Computed properties of CsLiZnF4 (P4/mmm)

CsLiZnF4 was modelled from CsLiMgF4 (P4/mmm; itself a randomly generated crystal) by replacing Mg by Zn.

We optimised the atoms and lattice with plane-wave PBE, keeping the symmetry. We then ran the hybrid HSE06 on the result. For comparison we relaxed it with the machine-learned potential SevenNet-l3i5 and r2SCAN.

Computing times, on virtual CPUs of a shared Intel Xeon (Granite Rapids) server
Method | k-points | One run
PBE | 10×10×6 | 18 s on 1 CPU
r2SCAN | 10×10×6 | 45 s on 1 CPU
HSE06 | 6×6×3 | 3.2 min on 1 CPU
SevenNet-l3i5 | n/a | under 1 s on 1 CPU
One run is the wall time to compute the 7-atom cell from scratch, at fixed geometry with those k-points, plus any analysis of its bands, orbitals and charges, which differs between methods.

A machine-learned potential finds that this structure, once disturbed, distorts and gains at least 78 meV per atom.

Tetragonal, P4/mmm (No. 123), with a = 4.112 Å, c = 7.139 Å
Li 1c (1/2, 1/2, 0)
F 2f (0, 1/2, 0), 2g (0, 0, 0.277)
Zn 1a (0, 0, 0)
Cs 1d (1/2, 1/2, 1/2)

Zn has 6 F at 1.98 to 2.06 Å.

At 0 K, PBE finds it unstable, with imaginary vibration at the zone centre (down to 28i cm⁻¹), though r2SCAN finds no imaginary vibration at the zone centre.

Band gap (eV): PBE gives 3.96, HSE06 gives 6.11, r2SCAN gives 4.68
Formation energy (eV/atom): PBE gives −2.489, SevenNet-l3i5 gives −2.538, r2SCAN gives −2.732
Volume per atom (Å³): PBE gives 17.25, SevenNet-l3i5 gives 17.14, r2SCAN gives 16.14
Harmonic-mean electron mass (m_e): PBE gives 0.537, r2SCAN gives 0.546
Harmonic-mean hole mass (m_e): PBE gives 1.81, r2SCAN gives 1.72
Highest TO phonon at Γ (cm⁻¹): PBE gives 423, SevenNet-l3i5 gives 421, r2SCAN gives 465

In PBE the gap is indirect; the valence edge is mainly F p and Zn d; the conduction edge is mainly Zn s and F s.